Relaxed structures: Sr3Ir on amorphous ZrO2

The learned potential PET-MAD made the oxide and the electrode by melting and quenching. DFT then relaxed the atoms toward forces of 0.1 eV/Å.

A periodic stack of oxide and electrode (Ir7O84Sr20Zr42), relaxed in r2SCAN:
153
Lattice="10.5 0 0 0 10.5 0 0 0 25.5641" pbc="T T T"
Zr 3.773 8.195 0.049
O 4.626 10.028 0.032
O 3.68 3.027 0.142
O 0.439 0.608 0.3
Zr 1.309 5.538 0.266
O 8.42 4.56 0.382
Zr 6.645 5.884 0.443
Zr 7.457 2.564 0.46
Zr 1.763 2.241 0.601
O 6.974 7.958 0.815
O 8.216 0.61 0.86
O 5.673 1.609 0.879
O 4.681 6.434 0.98
O 2.033 7.34 1.061
O 6.066 4.082 1.22
O 10.385 6.014 1.682
O 2.242 4.272 1.815
O 3.227 1.311 1.943
O 9.278 8.909 1.855
Zr 4.943 0.079 2.097
Zr 9.787 0.539 2.144
Zr 4.396 3.292 2.059
O 3.933 8.773 2.118
O 8.484 2.657 2.342
O 7.555 6.089 2.42
O 0.767 1.91 2.494
Zr 9.016 4.673 2.618
Zr 0.625 7.741 2.607
Zr 4.041 6.878 2.884
Zr 7.718 8.055 2.985
O 0.935 9.745 3.014
O 6.509 9.755 3.004
O 5.63 2.095 3.359
O 4.439 4.926 3.526
Zr 2.09 0.803 3.708
O 2.129 6.672 3.717
O 0.045 4.377 3.994
O 5.645 7.347 4.03
O 9.612 7.276 3.978
O 9.014 0.699 4.094
O 3.05 2.741 4.116
Zr 2.007 4.541 4.071
O 4.032 0.009 4.242
O 7.817 4.253 4.32
Zr 7.544 2.221 4.357
O 7.67 8.683 5.006
Zr 5.772 9.363 5.105
Zr 6.043 5.371 5.178
Zr 4.566 1.873 5.281
O 6.419 0.801 5.52
O 1.146 1.03 5.472
O 5.794 3.432 5.846
Zr 9.121 7.504 5.947
Zr 9.85 0.559 6.012
O 2.038 4.619 6.081
O 8.599 2.183 6.227
O 4.613 6.127 6.335
Sr 9.947 4.279 6.424
O 7.573 6.185 6.364
O 9.672 9.259 6.83
O 0.158 6.597 6.883
Zr 2.653 6.437 7.041
O 5.355 9.081 7.049
O 4.056 1.285 7.132
O 2.42 8.52 7.054
Sr 6.652 1.683 7.864
Zr 3.658 9.805 7.961
Sr 5.936 6.953 8.336
Sr 2.924 3.08 8.536
Sr 0.515 8.182 8.741
Ir 3.226 6.415 9.483
Ir 3.419 8.817 10.298
Ir 3.884 0.718 10.639
Sr 0.76 0.627 10.701
Sr 1.255 5.309 11.428
Sr 6.479 9.767 11.444
Sr 5.234 3.902 11.502
Ir 2.71 2.492 11.886
Sr 4.038 6.962 13.385
Sr 8.467 6.189 13.515
Ir 2.847 4.13 13.73
Sr 10.488 2.547 13.874
Sr 3.902 0.927 14.056
Sr 0.689 8.704 14.152
Ir 1.294 5.633 14.858
Ir 9.685 4.611 15.678
Sr 6.521 4.091 16.254
Sr 6.647 9.361 16.697
Sr 2.631 3.574 16.853
Sr 9.438 6.944 17.352
Sr 2.693 7.191 17.429
Sr 9.459 1.965 17.598
O 4.823 3.756 18.195
O 7.151 0.441 18.524
O 7.405 3.079 18.594
O 7.84 8.28 18.849
Zr 5.695 1.877 18.877
O 2.482 5.074 18.944
O 4.687 6.922 19.076
O 0.697 7.298 19.187
O 9.108 5.595 19.503
O 10.347 3.34 19.629
O 10.219 0.036 19.675
Zr 4.483 5.046 19.735
O 4.532 0.396 19.928
Zr 0.744 5.296 19.901
Zr 8.214 10.046 19.998
Zr 4.597 8.769 20.098
Zr 8.266 3.782 20.208
O 6.547 5.177 20.523
Zr 7.777 6.897 20.463
Zr 0.794 8.939 20.453
O 2.758 8.28 20.612
O 5.046 2.925 20.722
O 8.68 1.755 20.78
Zr 0.301 1.824 21.14
O 6.291 8.114 21.125
O 9.229 8.403 21.103
O 2.097 2.955 21.197
O 1.816 0.361 21.329
Zr 3.613 1.49 21.472
O 7.093 10.481 21.609
O 1.452 5.833 21.691
O 4.085 5.403 21.848
O 8.727 5.953 22.149
O 7.628 3.484 22.202
O 10.445 3.593 22.449
O 0.893 8.454 22.435
Zr 5.633 4.13 22.624
Zr 2.906 7.404 22.622
O 4.586 0.352 22.839
O 10.001 0.706 22.79
Zr 7.957 1.446 22.829
Zr 2.013 4.2 22.924
Zr 5.952 9.136 22.919
O 3.849 3.028 23.076
Zr 9.615 7.562 23.094
Zr 8.945 4.476 23.739
O 7.733 8.112 23.679
O 4.742 7.731 23.835
O 6.198 2.507 23.969
O 6.703 5.217 24.041
Zr 0.964 10.266 24.023
O 2.523 5.905 24.141
O 7.081 0.037 24.156
O 2.427 8.797 24.231
O 10.213 6.006 24.345
O 2.406 1.161 24.409
O 8.755 2.522 24.442
Zr 4.54 1.465 24.636
O 9.99 8.913 24.669
O 1.137 3.71 24.836
Zr 8.149 9.29 25.426

A periodic stack of oxide and electrode (Ir7O84Sr20Zr42), relaxed in r2SCAN:
153
Lattice="10.5 0 0 0 10.5 0 0 0 24.8617" pbc="T T T"
O 4.44 2.114 0.033
Zr 3.722 6.953 0.468
Zr 8.679 8.674 0.469
O 2.63 0.105 0.587
O 8.656 1.657 0.738
Zr 9.533 3.637 0.683
Zr 6.858 5.332 0.746
O 0.989 2.308 0.758
O 4.772 8.729 0.86
O 1.956 7.883 1.103
Zr 6.552 2.061 1.273
O 0.08 10.031 1.302
O 0.633 4.689 1.398
O 7.209 7.484 1.483
O 5.026 5.912 1.556
O 9.787 7.43 1.575
O 3.097 3.635 1.829
O 5.238 0.581 2.198
O 6.019 3.827 2.217
O 8.433 5.217 2.238
O 8.017 9.732 2.154
Zr 1.009 6.376 2.288
Zr 2.135 9.572 2.254
Zr 9.449 0.773 2.52
Zr 5.999 9.032 2.553
O 9.784 2.858 2.794
Zr 1.385 3.038 2.828
O 3.113 6.622 2.87
O 1.39 0.91 3.14
Zr 4.307 4.708 3.134
O 7.49 1.67 3.259
Zr 8.429 7.001 3.28
O 3.923 9.249 3.46
Zr 7.763 3.745 3.557
O 1.59 4.815 3.772
O 10.437 6.802 3.917
O 6.386 7.555 3.967
O 3.899 2.762 4.16
O 1.483 8.958 4.216
Zr 4.537 0.804 4.34
O 9.54 0.425 4.547
O 5.975 4.416 4.543
O 6.284 10.082 4.487
O 8.385 5.433 4.722
Zr 3.369 7.5 4.796
O 1.067 2.695 5.144
O 3.799 5.463 5.105
O 8.655 8.22 5.07
Zr 1.111 0.689 5.21
Zr 7.657 0.948 5.317
Zr 0.129 8.078 5.525
O 3.056 0.394 5.64
O 8.17 2.925 5.619
Zr 1.573 4.657 5.787
O 5.642 1.705 5.887
Zr 6.732 8.288 5.949
Zr 4.843 3.68 6.008
O 1.798 6.92 6.047
O 4.636 8.238 6.16
Zr 8.229 4.834 6.569
O 0.579 9.819 6.645
O 10.318 4.974 6.84
O 7.504 10.082 6.86
O 2.971 3.823 6.966
O 7.241 6.645 7.017
O 6.319 4.03 7.371
Sr 3.009 9.541 7.795
Sr 6.373 1.742 8.549
Sr 9.441 9.623 8.514
Sr 0.602 6.218 9.022
Sr 2.183 2.968 9.148
Sr 5.923 5.651 9.169
Ir 3.84 0.869 10.344
Ir 1.675 10.382 10.698
Ir 3.504 5.116 10.828
Ir 4.926 2.973 10.961
Ir 9.371 4.541 11.014
Ir 0.203 8.494 11.025
Sr 9.682 1.626 11.151
Ir 7.131 3.789 11.424
Sr 3.595 8.274 11.521
Sr 8.193 7.111 11.992
Sr 6.23 0.736 12.56
Sr 1.22 5.732 12.591
Sr 2.61 1.998 12.94
Sr 5.064 4.977 13.418
Sr 0.239 9.421 13.819
Sr 8.874 3.751 14.059
Sr 4.17 8.517 15.901
Sr 1.468 5.597 16.78
Sr 6.963 0.734 16.893
Sr 1.368 1.671 17.092
Sr 8.392 7.168 17.291
O 0.127 3.717 17.422
O 5.345 9.595 17.683
O 0.152 7.058 18.124
O 3.035 8.274 18.186
O 8.122 9.523 18.248
O 0.546 10.1 18.172
O 3.464 1.953 18.466
O 3.079 5.241 18.503
O 8.058 4.988 18.611
O 6.074 7.077 18.742
Zr 3.804 10.42 18.745
O 8.188 1.871 18.91
Zr 9.458 3.552 18.942
Zr 1.111 8.396 19.124
Zr 4.065 6.794 19.417
Zr 9.528 0.2 19.453
Zr 3.919 3.657 19.46
Zr 6.529 9.063 19.553
O 5.527 0.502 19.711
O 0.267 2.003 19.802
Zr 6.66 5.467 19.953
O 2.477 10.007 20.23
O 5.763 3.438 20.424
O 10.181 9.063 20.493
Zr 6.983 1.437 20.659
O 4.738 8.478 20.664
O 2.462 3.851 20.847
O 9.887 4.274 20.788
O 2.328 7.18 20.817
O 7.257 7.629 21.02
O 4.847 5.886 21.316
O 8.914 0.897 21.516
Zr 0.782 2.955 21.6
O 7.522 5 21.847
Zr 2.95 8.976 21.883
Zr 8.698 9.047 21.967
Zr 2.826 5.566 22.384
O 6.626 2.134 22.481
Zr 9.426 5.395 22.616
O 9.663 7.277 22.564
Zr 5.799 7.765 22.559
Zr 5.911 4.086 22.711
O 0.97 4.814 22.734
O 3.915 3.904 22.953
O 4.605 9.673 22.98
O 1.562 9.647 23.093
O 1.766 1.974 23.16
O 3.61 7.36 23.212
O 9.624 2.91 23.413
Zr 8.2 1.372 23.512
O 7.416 8.335 23.679
O 9.399 10.118 23.794
O 5.849 6.026 23.868
Zr 0.881 0.463 24.355
O 6.74 3.516 24.53
O 8.747 5.274 24.534
O 2.767 5.343 24.572
O 6.646 0.465 24.694
Zr 2.793 3.225 24.671
Zr 4.653 0.092 24.75
